Relaxed structures from a DFT study of Ti at the Σ5 (310)[001] symmetric tilt grain boundary in fcc Al

They can include metastable forms and reference structures, such as a clean host or a free molecule. Learned potentials proposed many of the starting structures, and made any amorphous part.

A periodic cell (Al176Ti), relaxed in r2SCAN with the first 24 atoms held:
177
Lattice="7.9893 6.3161 0 -7.9893 6.3161 0 0 0 28.652" pbc="T T T"
Al -0.998 0.87 0
Al -2.996 2.927 0
Al 0.999 2.927 0
Al -4.993 7.186 0
Al -0.999 7.186 0
Al 2.996 7.186 0
Al -2.996 9.243 0
Al 0.999 9.243 0
Al -2.996 5.407 1.286
Al 0.999 5.407 1.286
Al 4.993 5.407 1.286
Al 0.999 11.723 1.286
Al -0.998 3.461 1.794
Al 2.996 3.46 1.794
Al -0.999 9.777 1.794
Al 2.996 9.777 1.794
Al -0.998 3.461 26.858
Al 2.996 3.46 26.858
Al -0.999 9.777 26.858
Al 2.996 9.777 26.858
Al -2.996 5.407 27.366
Al 0.999 5.407 27.366
Al 4.993 5.407 27.366
Al 0.999 11.723 27.366
Al 1 1.571 2.373
Al -2.994 7.887 2.374
Al 0.999 7.886 2.372
Al 4.998 7.887 2.376
Al -4.994 6.021 3.034
Al -1.001 6.022 3.033
Al 2.999 6.023 3.031
Al 6.992 6.021 3.034
Al -2.995 4.09 3.712
Al 1.002 4.088 3.717
Al 5.002 4.091 3.713
Al 1.002 10.408 3.716
Al -0.994 2.205 4.293
Al -4.99 8.522 4.293
Al -0.994 8.525 4.289
Al 3 8.525 4.288
Al -6.985 6.635 4.938
Al -2.993 6.633 4.937
Al 1.003 6.636 4.93
Al 5.002 6.635 4.936
Al -4.988 4.74 5.57
Al -0.997 4.737 5.561
Al 3.007 4.739 5.56
Al -0.99 11.056 5.571
Al -2.991 2.838 6.199
Al 1.004 2.825 6.208
Al -2.986 9.153 6.2
Al 1.006 9.16 6.204
Al -0.985 0.93 6.832
Al -4.987 7.249 6.833
Al -0.988 7.26 6.817
Al 3.005 7.261 6.816
Al 1.006 5.368 7.44
Al -2.991 5.358 7.47
Al 5.006 5.353 7.469
Al 1.007 11.677 7.487
Al -0.983 3.453 8.078
Al 3.005 3.452 8.079
Al -0.983 9.776 8.098
Al 3.005 9.777 8.098
Al -2.981 7.868 8.712
Al 1.011 7.885 8.724
Al 5.004 7.869 8.709
Al 1.011 1.544 8.766
Al -0.967 5.973 9.333
Al 2.991 5.973 9.329
Al -4.996 5.986 9.397
Al 7.021 5.986 9.391
Al -2.976 4.084 9.981
Al 1.014 4.103 9.951
Al 5.005 4.081 9.982
Al 1.014 10.441 10.042
Al -1.004 2.207 10.561
Al -4.957 8.523 10.563
Al -0.971 8.513 10.576
Al 2.999 8.512 10.575
Al -2.931 6.584 11.201
Al 4.965 6.582 11.193
Al 1.019 6.577 11.268
Al -6.972 6.617 11.496
Al -4.931 4.688 11.914
Al -1.002 4.744 11.936
Al 3.035 4.742 11.94
Al -1.027 11.002 11.914
Al 1.016 2.98 12.382
Al -2.965 2.836 12.485
Al -2.99 9.149 12.491
Al 1.019 9.122 12.498
Al -4.734 7.143 13.02
Al 6.759 7.139 13.019
Al -0.977 7.209 13.027
Al 3.02 7.209 13.028
Ti 1.012 1.242 14.337
Al -0.885 3.305 14.324
Al 2.914 3.298 14.325
Al -2.849 5.336 14.328
Al 4.882 5.326 14.343
Al -1.06 9.615 14.323
Al 3.104 9.615 14.321
Al 1.02 11.287 14.294
Al 1.022 5.515 14.378
Al -4.724 7.151 15.631
Al -0.991 7.222 15.628
Al 3.031 7.226 15.63
Al 6.751 7.152 15.634
Al 1.012 9.14 16.145
Al -2.969 2.852 16.167
Al -2.995 9.167 16.163
Al 1.011 3.001 16.271
Al -4.937 4.699 16.73
Al -1.007 4.757 16.714
Al 3.031 4.757 16.711
Al -1.033 11.016 16.733
Al -6.977 6.635 17.163
Al 1.016 6.59 17.377
Al -2.936 6.595 17.459
Al 4.96 6.595 17.462
Al -1.008 2.225 18.088
Al -4.96 8.542 18.088
Al -0.974 8.527 18.074
Al 2.994 8.527 18.075
Al 1.012 10.457 18.605
Al -2.981 4.099 18.67
Al 1.011 4.119 18.703
Al 5.003 4.096 18.671
Al -4.999 5.997 19.255
Al -0.968 5.982 19.317
Al 2.984 5.983 19.32
Al 7.018 5.998 19.258
Al 1.01 1.556 19.886
Al -2.981 7.88 19.943
Al 1.009 7.894 19.927
Al 5.002 7.88 19.942
Al -0.984 3.463 20.572
Al 3.002 3.465 20.572
Al -0.986 9.787 20.553
Al 3.002 9.788 20.553
Al -2.991 5.367 21.182
Al 1.008 5.376 21.213
Al 5.005 5.364 21.18
Al 1.007 11.688 21.163
Al -0.989 0.939 21.818
Al -4.991 7.257 21.819
Al -0.992 7.265 21.835
Al 3.001 7.266 21.836
Al 1.005 2.835 22.443
Al 1.004 9.163 22.448
Al -2.993 2.845 22.452
Al -2.989 9.16 22.454
Al -4.99 4.748 23.082
Al -1 4.745 23.091
Al 3.003 4.745 23.092
Al -0.995 11.062 23.079
Al -6.984 6.641 23.712
Al -2.994 6.639 23.716
Al 1.004 6.642 23.722
Al 5 6.639 23.715
Al -0.994 2.207 24.36
Al -4.991 8.523 24.36
Al -0.996 8.526 24.364
Al 2.999 8.526 24.365
Al -2.995 4.092 24.94
Al 1.004 4.092 24.935
Al 4.999 4.091 24.941
Al 1.003 10.412 24.936
Al -4.991 6.024 25.618
Al -1 6.026 25.619
Al 2.998 6.023 25.62
Al 6.993 6.023 25.617
Al 1.002 1.571 26.279
Al -2.997 7.886 26.279
Al 1 7.885 26.28
Al 4.995 7.886 26.275

A slab (Al175Ti), relaxed in r2SCAN with the first 24 atoms held:
176
Lattice="7.9893 6.3161 0 -7.9893 6.3161 0 0 0 40.44" pbc="T T F"
Al -0.998 3.526 19.047
Al 2.997 3.526 19.047
Al -0.998 9.842 19.047
Al 2.997 9.842 19.047
Al -2.995 5.48 19.573
Al 0.999 5.48 19.573
Al 4.994 5.48 19.573
Al 0.999 11.796 19.573
Al -2.995 2.933 20.843
Al 0.999 2.933 20.843
Al -2.995 9.249 20.843
Al 0.999 9.249 20.843
Al -0.998 0.877 21.005
Al -4.992 7.193 21.005
Al -0.998 7.193 21.005
Al 2.997 7.193 21.005
Al -2.995 5.362 22.151
Al 0.999 5.362 22.151
Al 4.994 5.362 22.151
Al 0.999 11.678 22.151
Al -0.998 3.425 22.66
Al 2.997 3.425 22.66
Al -0.998 9.741 22.66
Al 2.997 9.741 22.66
Al -0.918 3.558 6.539
Al 2.936 9.875 6.54
Al 2.997 3.497 6.566
Al -0.977 9.812 6.568
Al -2.984 5.32 7.018
Al 5.003 5.291 7.098
Al 1.022 5.389 7.051
Al 0.997 11.704 7.052
Al -0.955 1.014 7.644
Al -4.959 7.284 7.588
Al -1.008 7.284 7.593
Al 2.978 7.331 7.646
Al -2.987 2.856 8.329
Al -2.984 9.144 8.35
Al 1.02 2.872 8.365
Al 0.999 9.188 8.366
Al -4.971 4.781 8.999
Al -1.003 4.782 8.999
Al 3.009 4.805 8.986
Al -0.996 11.12 8.985
Ti 5.005 6.69 9.513
Al -6.947 6.676 9.565
Al -2.988 6.664 9.557
Al 0.973 6.675 9.566
Al -1.003 2.214 10.205
Al 3.018 8.53 10.209
Al -4.962 8.556 10.215
Al -1.014 8.552 10.213
Al 5.006 4.165 10.836
Al -2.988 4.139 10.863
Al 1.014 4.139 10.862
Al 1.004 10.453 10.862
Al -4.972 6.038 11.49
Al -1.001 6.038 11.489
Al 3.026 6.038 11.458
Al 6.978 6.036 11.454
Al 1.008 1.606 12.086
Al -2.988 7.934 12.112
Al 1.006 7.92 12.085
Al 5.002 7.903 12.075
Al -1 3.503 12.738
Al 3.014 3.525 12.749
Al -1 9.838 12.748
Al 3.018 9.819 12.737
Al -2.992 5.429 13.382
Al 1.005 5.417 13.373
Al 4.998 5.411 13.396
Al 1.002 11.734 13.373
Al -1.004 0.988 14.005
Al -4.995 7.318 14.015
Al -0.989 7.318 14.015
Al 3.009 7.302 14.003
Al -2.992 2.892 14.636
Al 0.996 2.891 14.624
Al 1.011 9.205 14.626
Al -2.992 9.209 14.654
Al -4.99 4.796 15.266
Al -0.994 4.793 15.262
Al 3.001 4.79 15.28
Al -0.994 11.108 15.28
Al -6.988 6.69 15.895
Al -2.992 6.69 15.894
Al 1.007 6.692 15.896
Al 4.998 6.691 15.905
Al -0.992 2.263 16.544
Al -4.992 8.58 16.546
Al -0.993 8.581 16.548
Al 2.997 8.579 16.543
Al -2.989 4.151 17.121
Al 1.001 4.153 17.119
Al 4.997 4.154 17.134
Al 1.004 10.47 17.119
Al -4.991 6.079 17.798
Al -0.996 6.079 17.798
Al 2.998 6.082 17.804
Al 6.994 6.082 17.805
Al 4.993 7.943 18.448
Al 1 1.628 18.452
Al -2.996 7.94 18.452
Al 0.999 7.944 18.451
Al 1.001 1.538 23.233
Al -2.995 7.854 23.232
Al 1 7.856 23.234
Al 4.995 7.856 23.234
Al -4.99 5.986 23.892
Al -0.997 5.987 23.892
Al 2.998 5.987 23.891
Al 6.993 5.987 23.891
Al -2.994 4.054 24.575
Al 1 4.053 24.573
Al 4.995 4.053 24.575
Al 1 10.369 24.573
Al -0.998 2.17 25.16
Al -4.992 8.485 25.159
Al -0.998 8.486 25.159
Al 2.997 8.486 25.16
Al -6.992 6.596 25.791
Al -2.997 6.596 25.794
Al 0.997 6.596 25.792
Al 4.993 6.596 25.792
Al -4.997 4.696 26.427
Al -1.002 4.696 26.428
Al 2.993 4.696 26.427
Al -1.002 11.011 26.426
Al -2.997 2.792 27.065
Al 0.998 2.792 27.064
Al -2.997 9.109 27.065
Al 0.997 9.108 27.064
Al -0.998 0.882 27.688
Al -4.992 7.199 27.69
Al -0.997 7.199 27.69
Al 2.997 7.199 27.689
Al -2.994 5.298 28.331
Al 1 5.297 28.331
Al 4.995 5.297 28.331
Al 1 11.613 28.331
Al -0.995 3.405 28.953
Al 3.001 3.405 28.954
Al -0.995 9.721 28.954
Al 3 9.72 28.953
Al 1 1.498 29.576
Al -2.995 7.813 29.577
Al 1 7.814 29.577
Al 4.994 7.814 29.577
Al -4.993 5.927 30.222
Al -0.999 5.927 30.222
Al 2.997 5.927 30.222
Al 6.991 5.927 30.222
Al -2.995 4.062 30.881
Al 0.999 4.061 30.881
Al 4.994 4.061 30.881
Al 1 10.377 30.881
Al -0.999 2.177 31.444
Al -4.993 8.494 31.444
Al -0.998 8.492 31.445
Al 2.996 8.494 31.444
Al -6.987 6.583 32.09
Al -2.992 6.582 32.09
Al 1.001 6.582 32.09
Al 4.997 6.582 32.09
Al -4.993 4.712 32.846
Al -0.999 4.71 32.849
Al 2.996 4.712 32.847
Al -0.998 11.029 32.847
Al -2.996 2.775 33.404
Al 1 2.775 33.406
Al -2.995 9.09 33.403
Al 0.998 9.09 33.406
Al -0.998 0.947 33.886
Al -4.991 7.263 33.888
Al -0.997 7.26 33.889
Al 2.996 7.263 33.886

A slab (Al175Ti), relaxed in r2SCAN with the first 24 atoms held:
176
Lattice="7.9893 6.3161 0 -7.9893 6.3161 0 0 0 40.44" pbc="T T F"
Al -0.998 3.526 19.047
Al 2.997 3.526 19.047
Al -0.998 9.842 19.047
Al 2.997 9.842 19.047
Al -2.995 5.48 19.573
Al 0.999 5.48 19.573
Al 4.994 5.48 19.573
Al 0.999 11.796 19.573
Al -2.995 2.933 20.843
Al 0.999 2.933 20.843
Al -2.995 9.249 20.843
Al 0.999 9.249 20.843
Al -0.998 0.877 21.005
Al -4.992 7.193 21.005
Al -0.998 7.193 21.005
Al 2.997 7.193 21.005
Al -2.995 5.362 22.151
Al 0.999 5.362 22.151
Al 4.994 5.362 22.151
Al 0.999 11.678 22.151
Al -0.998 3.425 22.66
Al 2.997 3.425 22.66
Al -0.998 9.741 22.66
Al 2.997 9.741 22.66
Al -0.993 3.566 6.562
Al 3.001 3.565 6.562
Al -0.994 9.882 6.561
Al 3.002 9.881 6.562
Al -2.989 5.396 7.041
Al 1.006 5.396 7.04
Al 5 5.395 7.042
Al 1.005 11.711 7.041
Al -0.992 1.017 7.599
Al -4.988 7.332 7.596
Al -0.993 7.332 7.596
Al 3.003 7.332 7.596
Al -2.989 2.884 8.356
Al 1.005 2.885 8.355
Al -2.99 9.2 8.356
Al 1.005 9.2 8.355
Al -4.99 4.796 9.002
Al -0.995 4.797 9.002
Al 2.999 4.796 9.002
Al -0.995 11.112 9.003
Al -6.986 6.68 9.563
Al -2.991 6.679 9.563
Al 1.004 6.68 9.563
Al 4.998 6.68 9.563
Al -0.994 2.227 10.223
Al -4.989 8.543 10.222
Al -0.994 8.543 10.222
Al 3.001 8.543 10.221
Al -2.992 4.116 10.87
Al 1.003 4.116 10.87
Al 4.997 4.116 10.871
Al 1.003 10.432 10.871
Al -4.986 6.023 11.488
Al -0.992 6.023 11.488
Al 3.003 6.023 11.488
Al 6.998 6.023 11.489
Al 1.004 1.595 12.111
Al -2.992 7.91 12.111
Al 1.003 7.911 12.111
Al 4.997 7.911 12.111
Al -0.995 3.501 12.753
Al 3.001 3.5 12.752
Al -0.995 9.817 12.752
Al 3.001 9.817 12.752
Al -2.993 5.415 13.378
Al 1.001 5.415 13.377
Al 4.997 5.415 13.378
Al 1.002 11.732 13.378
Al -0.998 0.993 14.019
Al -4.993 7.31 14.019
Al -0.999 7.31 14.02
Al 2.996 7.31 14.018
Al -2.994 2.891 14.642
Al 1.001 2.891 14.642
Al -2.994 9.208 14.644
Al 1.001 9.207 14.644
Al -4.989 4.796 15.267
Al -0.994 4.796 15.269
Al 3 4.796 15.267
Al -0.994 11.112 15.268
Al -6.986 6.692 15.903
Al -2.991 6.692 15.902
Al 1.004 6.691 15.904
Al 4.998 6.691 15.902
Al -0.996 2.262 16.554
Al -4.991 8.58 16.552
Al -0.996 8.579 16.554
Al 2.999 8.579 16.552
Al -2.993 4.156 17.124
Al 1.002 4.155 17.126
Al 4.997 4.155 17.125
Al 1.003 10.472 17.127
Al -4.992 6.081 17.803
Al -0.996 6.08 17.803
Al 2.998 6.079 17.801
Al 6.992 6.079 17.802
Al 0.998 1.625 18.452
Al -2.997 7.942 18.452
Al 0.999 7.941 18.453
Al 4.992 7.941 18.454
Al 1.001 1.541 23.237
Al -2.995 7.856 23.238
Al 1 7.856 23.235
Al 4.996 7.855 23.235
Al -4.991 5.988 23.893
Al -0.998 5.987 23.89
Al 2.998 5.989 23.895
Al 6.993 5.987 23.896
Al 4.996 4.048 24.578
Al -2.996 4.054 24.568
Al 1.001 4.051 24.578
Al 0.997 10.37 24.579
Al -0.994 2.172 25.159
Al -4.994 8.487 25.168
Al -0.997 8.482 25.166
Al 2.992 8.487 25.162
Al -6.987 6.596 25.8
Al -2.998 6.596 25.791
Al 0.992 6.596 25.798
Al 4.992 6.6 25.79
Al -4.995 4.691 26.422
Al -1.002 4.692 26.418
Al 2.99 4.698 26.426
Al -0.999 11.014 26.43
Al -2.997 2.796 27.05
Al 1.006 2.79 27.076
Al -2.998 9.104 27.071
Al 0.992 9.107 27.081
Al -0.991 0.895 27.685
Al -4.986 7.195 27.704
Al -1.003 7.195 27.702
Al 2.993 7.211 27.684
Al -2.995 5.303 28.317
Al 1 5.299 28.338
Al 4.993 5.316 28.307
Al 1.002 11.615 28.339
Al -1.003 3.432 28.959
Al 3.012 3.404 28.957
Al -1.006 9.718 28.953
Al 3.005 9.748 28.958
Al 0.994 1.507 29.596
Al -2.996 7.793 29.621
Al 1.005 7.823 29.596
Al 4.995 7.842 29.564
Al 3.008 5.94 30.204
Al 6.978 5.942 30.206
Al -4.983 5.939 30.276
Al -1.01 5.938 30.274
Al 4.992 4.084 30.849
Al -2.995 4.104 30.894
Al 1.014 4.061 30.895
Al 0.984 10.378 30.895
Al -4.985 8.48 31.443
Al -1.007 8.481 31.445
Al -1.019 2.182 31.456
Al 3.016 8.498 31.457
Al -7.062 6.577 32.102
Al 1.073 6.574 32.099
Al 4.995 6.591 32.054
Ti -2.996 6.585 32.182
Al -5.049 4.705 32.829
Al -0.941 4.701 32.822
Al 3.041 4.689 32.845
Al -1.046 11.003 32.846
Al -2.997 9.097 33.342
Al 0.962 2.736 33.429
Al -2.997 2.808 33.367
Al 1.038 9.049 33.438
Al -0.929 7.279 33.849
Al -1.077 0.928 33.898
Al 3.072 7.244 33.9
Al -5.065 7.285 33.855
